Relaxed structures: R-3m NaErS2(0001) on Cmcm Ta3N5(001)

6 cells of NaErS2(0001) on 4 of Ta3N5(001), with [11-20] along [100]; the film is strained by +0.7% and −1.0% in the plane and +0.2% along its normal. The learned potential PET-MAD placed the film on the substrate, for up to three pairs of terminations. DFT then relaxed up to 6 Å on each side of the interface, with the rest of the substrate held and the rest of the film rigid, and the same atoms of each slab alone.

The interface (18 Er, 100 N, 18 Na, 36 S and 60 Ta atoms), relaxed in r2SCAN+rVV10:
232
Lattice="3.874 0 0 0 20.4808 0 0 0 60.48" pbc="T T F"
N 1.934 2.02 7.903
N 3.871 7.14 7.903
N 1.934 12.26 7.903
N 3.871 17.38 7.903
Ta 3.871 1.461 8.168
Ta 1.934 6.581 8.168
Ta 3.871 11.702 8.168
Ta 1.934 16.822 8.168
N 1.935 4.817 8.625
N 3.872 9.937 8.625
N 1.935 15.057 8.625
N 3.872 20.177 8.625
Ta 1.936 3.241 9.728
Ta 3.873 8.361 9.728
Ta 1.936 13.481 9.728
Ta 3.873 18.601 9.728
N 3.873 2.507 9.838
N 1.936 7.627 9.838
N 3.873 12.748 9.838
N 1.936 17.868 9.838
N 1.939 4.658 11.236
N 0.002 9.778 11.236
N 1.939 14.898 11.236
N 0.002 20.018 11.236
N 1.937 1.987 11.639
N 3.873 7.107 11.639
N 1.937 12.227 11.639
N 3.873 17.347 11.639
Ta 0.002 1.381 11.837
Ta 1.94 6.501 11.837
Ta 0.002 11.621 11.837
Ta 1.94 16.741 11.837
Ta 1.937 3.752 13.05
Ta 0 8.872 13.05
Ta 1.937 13.992 13.05
Ta 0 19.112 13.05
N 0 3.158 13.19
N 1.937 8.278 13.19
N 0 13.398 13.19
N 1.937 18.518 13.19
N 0 0.482 13.657
N 1.937 5.602 13.657
N 0 10.722 13.657
N 1.937 15.842 13.657
Ta 0 2.016 15.001
N 1.937 2.694 15.001
Ta 1.937 7.136 15.001
N 0 7.814 15.001
Ta 0 12.257 15.001
N 1.937 12.934 15.001
Ta 1.937 17.377 15.001
N 0 18.054 15.001
N 0 0.482 16.345
N 1.937 5.602 16.345
N 0 10.722 16.345
N 1.937 15.842 16.345
N 0 3.158 16.812
N 1.937 8.278 16.812
N 0 13.398 16.812
N 1.937 18.518 16.812
Ta 1.937 3.752 16.952
Ta 0 8.872 16.952
Ta 1.937 13.992 16.952
Ta 0 19.112 16.952
Ta 0 1.369 18.186
Ta 1.937 6.489 18.186
Ta 0 11.609 18.186
Ta 1.937 16.729 18.186
N 1.937 1.963 18.326
N 0 7.083 18.326
N 1.937 12.203 18.326
N 0 17.323 18.326
N 1.937 4.639 18.793
N 0 9.759 18.793
N 1.937 14.879 18.793
N 0 19.999 18.793
N 0 2.426 20.137
Ta 1.937 3.104 20.137
N 1.937 7.547 20.137
Ta 0 8.224 20.137
N 0 12.667 20.137
Ta 1.937 13.344 20.137
N 1.937 17.787 20.137
Ta 0 18.464 20.137
N 1.937 4.639 21.481
N 0 9.759 21.481
N 1.937 14.879 21.481
N 0 19.999 21.481
N 1.937 1.963 21.948
N 0 7.083 21.948
N 1.937 12.203 21.948
N 0 17.323 21.948
Ta 0 1.369 22.088
Ta 1.937 6.489 22.088
Ta 0 11.609 22.088
Ta 1.937 16.729 22.088
Ta 1.937 3.752 23.322
Ta 0 8.872 23.322
Ta 1.937 13.992 23.322
Ta 0 19.112 23.322
N 0 3.158 23.462
N 1.937 8.278 23.462
N 0 13.398 23.462
N 1.937 18.518 23.462
N 0 0.482 23.929
N 1.937 5.602 23.929
N 0 10.722 23.929
N 1.937 15.842 23.929
Ta 0 2.016 25.273
N 1.937 2.694 25.273
Ta 1.937 7.136 25.273
N 0 7.814 25.273
Ta 0 12.257 25.273
N 1.937 12.934 25.273
Ta 1.937 17.377 25.273
N 0 18.054 25.273
N 0 0.482 26.617
N 1.937 5.602 26.617
N 0 10.722 26.617
N 1.937 15.842 26.617
N 0 3.158 27.085
N 1.937 8.278 27.085
N 0 13.398 27.085
N 1.937 18.518 27.085
Ta 1.937 3.752 27.225
Ta 0 8.872 27.225
Ta 1.937 13.992 27.225
Ta 0 19.112 27.225
Ta 3.844 1.384 28.444
Ta 1.956 6.475 28.434
Ta 0.028 11.622 28.437
Ta 1.919 16.747 28.425
N 1.907 1.977 28.63
N 0.026 7.089 28.624
N 3.85 17.321 28.594
N 1.971 12.218 28.655
N 1.918 4.64 29.049
N 0.02 9.772 29.045
N 1.954 14.893 29.049
N 3.825 20.008 29.03
N 1.999 7.574 30.425
N 1.873 17.829 30.391
N 3.818 2.412 30.451
Ta 1.886 3.132 30.508
Ta 0.068 8.271 30.458
N 0.075 12.761 30.469
Ta 2.007 13.484 30.507
Ta 3.813 18.528 30.451
N 1.968 4.745 31.707
N 0.128 9.867 31.686
N 1.942 15.055 31.741
N 3.871 20.048 31.664
Ta 3.825 1.274 32.206
N 1.856 1.947 32.24
Ta 1.995 6.516 32.16
N 0.079 7.111 32.208
Ta 0.125 11.629 32.165
Ta 1.876 16.873 32.166
N 3.777 17.332 32.182
N 2.058 12.212 32.296
Na 0.076 14.595 33.009
Na 2.141 9.441 33.176
Na 2.694 3.684 33.572
S 3.086 0.714 34.798
S 0.488 10.862 34.84
S 1.225 17.477 34.792
S 2.417 7.269 34.865
S 0.765 4.102 35.224
S 2.698 14.244 35.174
Er 3.069 18.795 36.173
Er 0.543 8.533 36.335
Er 1.023 1.733 36.435
Er 2.541 11.999 36.453
Er 0.829 15.404 36.563
Er 2.682 5.169 36.66
S 1.099 19.888 37.744
S 2.505 9.654 37.827
S 2.878 2.839 38.018
S 0.724 6.405 38.043
S 0.666 13.067 38.007
S 2.814 16.654 37.963
Na 2.734 0.637 39.751
Na 0.797 4.05 39.751
Na 2.734 7.464 39.751
Na 0.797 10.877 39.751
Na 2.734 14.291 39.751
Na 0.797 17.704 39.751
S 0.797 1.769 41.53
S 2.734 5.182 41.53
S 0.797 8.596 41.53
S 2.734 12.009 41.53
S 0.797 15.423 41.53
S 2.734 18.836 41.53
Er 2.735 2.913 43.031
Er 0.798 6.326 43.031
Er 2.735 9.739 43.031
Er 0.798 13.153 43.031
Er 2.735 16.566 43.031
Er 0.798 19.98 43.031
S 2.735 0.644 44.531
S 0.798 4.058 44.531
S 2.735 7.471 44.531
S 0.798 10.884 44.531
S 2.735 14.298 44.531
S 0.798 17.711 44.531
Na 0.797 1.775 46.31
Na 2.734 5.188 46.31
Na 0.797 8.602 46.31
Na 2.734 12.015 46.31
Na 0.797 15.429 46.31
Na 2.734 18.842 46.31
S 2.734 2.892 48.094
S 0.797 6.353 48.091
S 2.734 9.719 48.094
S 0.797 13.18 48.091
S 2.734 16.546 48.094
S 0.797 20.007 48.091
Er 0.797 4.086 49.593
Er 0.797 10.913 49.593
Er 0.797 17.739 49.593
Er 2.734 0.629 49.655
Er 2.734 7.456 49.655
Er 2.734 14.283 49.655
S 2.735 5.201 51.132
S 2.735 12.028 51.132
S 2.735 18.855 51.132
S 0.797 1.806 51.188
S 0.797 8.632 51.188
S 0.797 15.459 51.188
Na 2.735 2.979 52.551
Na 2.735 9.806 52.551
Na 2.735 16.633 52.551

The strained slab of R-3m NaErS2(0001) alone (18 Er, 18 Na and 36 S atoms), relaxed in r2SCAN+rVV10:
72
Lattice="3.874 0 0 0 20.4808 0 0 0 33.6" pbc="T T F"
Na 2.735 2.849 7.338
Na 2.735 9.676 7.338
Na 2.735 16.503 7.338
S 0.797 4.027 8.702
S 0.797 10.854 8.702
S 0.797 17.681 8.702
S 2.734 0.623 8.752
S 2.735 7.45 8.752
S 2.735 14.277 8.752
Er 2.735 5.204 10.203
Er 2.735 12.031 10.203
Er 2.735 18.858 10.203
Er 0.797 1.741 10.256
Er 0.797 8.568 10.256
Er 0.797 15.395 10.256
S 2.734 2.932 11.729
S 0.797 6.303 11.729
S 2.734 9.759 11.729
S 0.797 13.13 11.729
S 2.734 16.586 11.729
S 0.797 19.957 11.729
Na 2.734 0.639 13.519
Na 0.797 4.053 13.519
Na 2.734 7.466 13.519
Na 0.797 10.88 13.519
Na 2.734 14.293 13.519
Na 0.797 17.707 13.519
S 0.797 1.771 15.298
S 2.734 5.184 15.298
S 0.797 8.598 15.298
S 2.734 12.011 15.298
S 0.797 15.425 15.298
S 2.734 18.838 15.298
Er 2.735 2.915 16.799
Er 0.798 6.328 16.799
Er 2.735 9.742 16.799
Er 0.798 13.155 16.799
Er 2.735 16.569 16.799
Er 0.798 19.982 16.799
S 2.734 0.646 18.299
S 0.797 4.06 18.299
S 2.734 7.473 18.299
S 0.797 10.887 18.299
S 2.734 14.3 18.299
S 0.797 17.714 18.299
Na 0.797 1.777 20.078
Na 2.734 5.191 20.078
Na 0.797 8.604 20.078
Na 2.734 12.018 20.078
Na 0.797 15.431 20.078
Na 2.734 18.844 20.078
S 2.733 2.894 21.862
S 0.796 6.355 21.859
S 2.733 9.721 21.862
S 0.796 13.182 21.859
S 2.733 16.548 21.862
S 0.796 20.009 21.859
Er 2.734 0.631 23.424
Er 0.796 4.088 23.361
Er 2.734 7.458 23.424
Er 0.796 10.915 23.361
Er 2.734 14.285 23.424
Er 0.796 17.742 23.361
S 2.735 5.203 24.9
S 2.735 12.03 24.9
S 2.735 18.857 24.9
S 0.797 1.808 24.957
S 0.797 8.635 24.957
S 0.797 15.461 24.957
Na 2.735 2.981 26.319
Na 2.735 9.808 26.319
Na 2.735 16.635 26.319
